Relaxed structures: Ca2RhIn8

One point defect at a time was put into Ca2RhIn8: Ca vacancy; In vacancy (site 2 of 3); In vacancy (site 3 of 3). The perfect cell has 33 atoms. Its lattice was held, and the atoms relaxed.

Ca2RhIn8 (P4/mmm), relaxed in r2SCAN+D3(BJ)-ATM:
{"group": "P4/mmm", "cell": {"a": 4.633, "c": 12.143}, "sites": [["Ca", "2g", 0, 0, 0.3072], ["In", "2e", 0, 0.5, 0.5], ["In", "2h", 0.5, 0.5, 0.3058], ["In", "4i", 0, 0.5, 0.122], ["Rh", "1a", 0, 0, 0]]}

A neutral Ca vacancy in Ca2RhIn8 (P4/mmm), 33-atom cell, relaxed in r2SCAN:
{"group": "Cmm2", "cell": {"a": 6.586, "b": 19.757, "c": 12.214}, "sites": [["Ca", "2a", 0, 0, 0.306], ["Ca", "4e", 0, 0.3316, 0.693], ["Ca", "4e", 0, 0.3343, 0.3095], ["In", "2b", 0, 0.5, 0.3058], ["In", "2b", 0, 0.5, 0.6927], ["In", "4c", 0.25, 0.25, 0.1204], ["In", "4c", 0.25, 0.25, 0.5003], ["In", "4c", 0.25, 0.25, 0.8775], ["In", "4e", 0, 0.1599, 0.6938], ["In", "4e", 0, 0.1667, 0.3054], ["In", "8f", 0.242, 0.0797, 0.509], ["In", "8f", 0.2455, 0.0805, 0.8734], ["In", "8f", 0.2481, 0.4162, 0.1194], ["Rh", "2a", 0, 0, 0.0021], ["Rh", "4e", 0, 0.3334, 0.9968]]}

A neutral Ca vacancy in Ca2RhIn8 (P4/mmm), 33-atom cell, relaxed in PBEsol:
{"group": "Cmm2", "cell": {"a": 6.526, "b": 19.579, "c": 12.105}, "sites": [["Ca", "2a", 0, 0, 0.3062], ["Ca", "4e", 0, 0.3318, 0.6929], ["Ca", "4e", 0, 0.334, 0.3093], ["In", "2b", 0, 0.5, 0.3077], ["In", "2b", 0, 0.5, 0.6917], ["In", "4c", 0.25, 0.25, 0.1211], ["In", "4c", 0.25, 0.25, 0.5005], ["In", "4c", 0.25, 0.25, 0.8763], ["In", "4e", 0, 0.1605, 0.6928], ["In", "4e", 0, 0.1667, 0.307], ["In", "8f", 0.2426, 0.08, 0.5081], ["In", "8f", 0.2455, 0.0806, 0.8727], ["In", "8f", 0.2481, 0.4162, 0.1206], ["Rh", "2a", 0, 0, 0.0023], ["Rh", "4e", 0, 0.3335, 0.9967]]}

A neutral Ca vacancy in Ca2RhIn8 (P4/mmm), 33-atom cell, relaxed in r2SCAN+D3(BJ)-ATM:
{"group": "Cmm2", "cell": {"a": 6.552, "b": 19.656, "c": 12.143}, "sites": [["Ca", "2a", 0, 0, 0.3064], ["Ca", "4e", 0, 0.3316, 0.6925], ["Ca", "4e", 0, 0.3343, 0.31], ["In", "2b", 0, 0.5, 0.3063], ["In", "2b", 0, 0.5, 0.6924], ["In", "4c", 0.25, 0.25, 0.1208], ["In", "4c", 0.25, 0.25, 0.5003], ["In", "4c", 0.25, 0.25, 0.8768], ["In", "4e", 0, 0.1601, 0.6936], ["In", "4e", 0, 0.1667, 0.3057], ["In", "8f", 0.2418, 0.0797, 0.5091], ["In", "8f", 0.2454, 0.0804, 0.8727], ["In", "8f", 0.2481, 0.4162, 0.12], ["Rh", "2a", 0, 0, 0.0021], ["Rh", "4e", 0, 0.3335, 0.9966]]}

A neutral In vacancy (site 2 of 3) in Ca2RhIn8 (P4/mmm), 33-atom cell, relaxed in r2SCAN:
{"group": "Cmm2", "cell": {"a": 6.586, "b": 19.757, "c": 12.214}, "sites": [["Ca", "2b", 0, 0.5, 0.3062], ["Ca", "2b", 0, 0.5, 0.691], ["Ca", "4e", 0, 0.1662, 0.6925], ["Ca", "4e", 0, 0.1668, 0.306], ["In", "2a", 0, 0, 0.299], ["In", "4c", 0.25, 0.25, 0.1225], ["In", "4c", 0.25, 0.25, 0.4999], ["In", "4c", 0.25, 0.25, 0.8794], ["In", "4e", 0, 0.3343, 0.3131], ["In", "4e", 0, 0.3364, 0.6956], ["In", "8f", 0.2421, 0.0808, 0.8772], ["In", "8f", 0.2427, 0.0815, 0.4996], ["In", "8f", 0.2476, 0.4161, 0.1204], ["Rh", "2b", 0, 0.5, 0.0006], ["Rh", "4e", 0, 0.1671, 0.0016]]}

A neutral In vacancy (site 2 of 3) in Ca2RhIn8 (P4/mmm), 33-atom cell, relaxed in PBEsol:
{"group": "Cmm2", "cell": {"a": 6.526, "b": 19.579, "c": 12.105}, "sites": [["Ca", "2b", 0, 0.5, 0.3065], ["Ca", "2b", 0, 0.5, 0.6912], ["Ca", "4e", 0, 0.166, 0.6923], ["Ca", "4e", 0, 0.1667, 0.3065], ["In", "2a", 0, 0, 0.3009], ["In", "4c", 0.25, 0.25, 0.1233], ["In", "4c", 0.25, 0.25, 0.5002], ["In", "4c", 0.25, 0.25, 0.8782], ["In", "4e", 0, 0.3342, 0.3133], ["In", "4e", 0, 0.336, 0.6938], ["In", "8f", 0.2429, 0.081, 0.876], ["In", "8f", 0.2431, 0.0815, 0.5003], ["In", "8f", 0.248, 0.4161, 0.1213], ["Rh", "2b", 0, 0.5, 0.0002], ["Rh", "4e", 0, 0.167, 0.001]]}

A neutral In vacancy (site 2 of 3) in Ca2RhIn8 (P4/mmm), 33-atom cell, relaxed in r2SCAN+D3(BJ)-ATM:
{"group": "Cmm2", "cell": {"a": 6.552, "b": 19.656, "c": 12.143}, "sites": [["Ca", "2b", 0, 0.5, 0.3068], ["Ca", "2b", 0, 0.5, 0.6907], ["Ca", "4e", 0, 0.1662, 0.6921], ["Ca", "4e", 0, 0.1667, 0.3065], ["In", "2a", 0, 0, 0.2994], ["In", "4c", 0.25, 0.25, 0.123], ["In", "4c", 0.25, 0.25, 0.5], ["In", "4c", 0.25, 0.25, 0.8788], ["In", "4e", 0, 0.3343, 0.3132], ["In", "4e", 0, 0.3364, 0.6953], ["In", "8f", 0.2417, 0.0807, 0.8763], ["In", "8f", 0.2424, 0.0814, 0.5], ["In", "8f", 0.2475, 0.4161, 0.1208], ["Rh", "2b", 0, 0.5, 0.0003], ["Rh", "4e", 0, 0.1671, 0.0015]]}

A neutral In vacancy (site 3 of 3) in Ca2RhIn8 (P4/mmm), 33-atom cell, relaxed in r2SCAN:
{"group": "P2/m", "cell": {"a": 6.586, "b": 12.214, "c": 10.413, "beta": 108.43}, "sites": [["Ca", "2j", 0.5, 0.1897, 0], ["Ca", "4o", 0.1757, 0.1986, 0.3378], ["In", "1c", 0, 0, 0.5], ["In", "1g", 0.5, 0, 0.5], ["In", "1h", 0.5, 0.5, 0.5], ["In", "2i", 0, 0.1918, 0], ["In", "2k", 0, 0.3797, 0.5], ["In", "2m", 0.167, 0, 0.8257], ["In", "2m", 0.3236, 0, 0.1662], ["In", "4o", 0.1732, 0.3755, 0.8409], ["In", "4o", 0.329, 0.1935, 0.6685], ["In", "4o", 0.3393, 0.379, 0.1721], ["Rh", "1e", 0.5, 0.5, 0], ["Rh", "2n", 0.1378, 0.5, 0.3186]]}

A neutral In vacancy (site 3 of 3) in Ca2RhIn8 (P4/mmm), 33-atom cell, relaxed in PBEsol:
32
Lattice="4.6149 -4.6149 0 -4.6149 -9.2298 0 0 0 -12.1046" pbc="T T T"
In -2.307 -9.23 -10.685
In -2.332 -4.669 -10.674
In 2.332 -4.561 -10.674
In 0.042 -6.851 -10.626
In -0.042 -2.379 -10.626
Ca 0.002 -13.784 -8.501
Ca -0.002 -9.291 -8.501
In -2.281 -6.934 -8.44
In 2.307 -6.922 -8.404
Ca 0 -4.615 -8.386
In 2.281 -2.296 -8.44
In 0 -11.537 -6.099
In -2.307 -9.23 -6.099
In 2.266 -9.203 -6.099
In -0.06 -6.959 -6.099
In 2.349 -4.642 -6.099
In 0.06 -2.271 -6.099
In -2.28 -6.934 -3.757
In 2.307 -6.922 -3.794
Ca 0 -4.615 -3.811
In 2.28 -2.296 -3.757
Ca 0.001 -13.784 -3.696
Ca -0.001 -9.291 -3.696
In 0.043 -6.851 -1.571
In -0.043 -2.379 -1.571
In -2.307 -9.23 -1.512
In -2.332 -4.669 -1.523
In 2.332 -4.56 -1.523
In 0 -11.537 -0.046
Rh 0.003 -9.015 -0.046
Rh 0 -4.615 -0.046
Rh -0.003 -0.215 -0.046

A neutral In vacancy (site 3 of 3) in Ca2RhIn8 (P4/mmm), 33-atom cell, relaxed in r2SCAN+D3(BJ)-ATM:
{"group": "P2/m", "cell": {"a": 6.552, "b": 12.143, "c": 10.36, "beta": 108.43}, "sites": [["Ca", "2j", 0.5, 0.1891, 0], ["Ca", "4o", 0.1757, 0.1983, 0.3379], ["In", "1c", 0, 0, 0.5], ["In", "1g", 0.5, 0, 0.5], ["In", "1h", 0.5, 0.5, 0.5], ["In", "2i", 0, 0.1914, 0], ["In", "2k", 0, 0.3792, 0.5], ["In", "2m", 0.1667, 0, 0.8257], ["In", "2m", 0.3242, 0, 0.1666], ["In", "4o", 0.173, 0.3748, 0.8414], ["In", "4o", 0.3293, 0.1937, 0.6682], ["In", "4o", 0.3402, 0.3784, 0.1726], ["Rh", "1e", 0.5, 0.5, 0], ["Rh", "2n", 0.1374, 0.5, 0.3183]]}
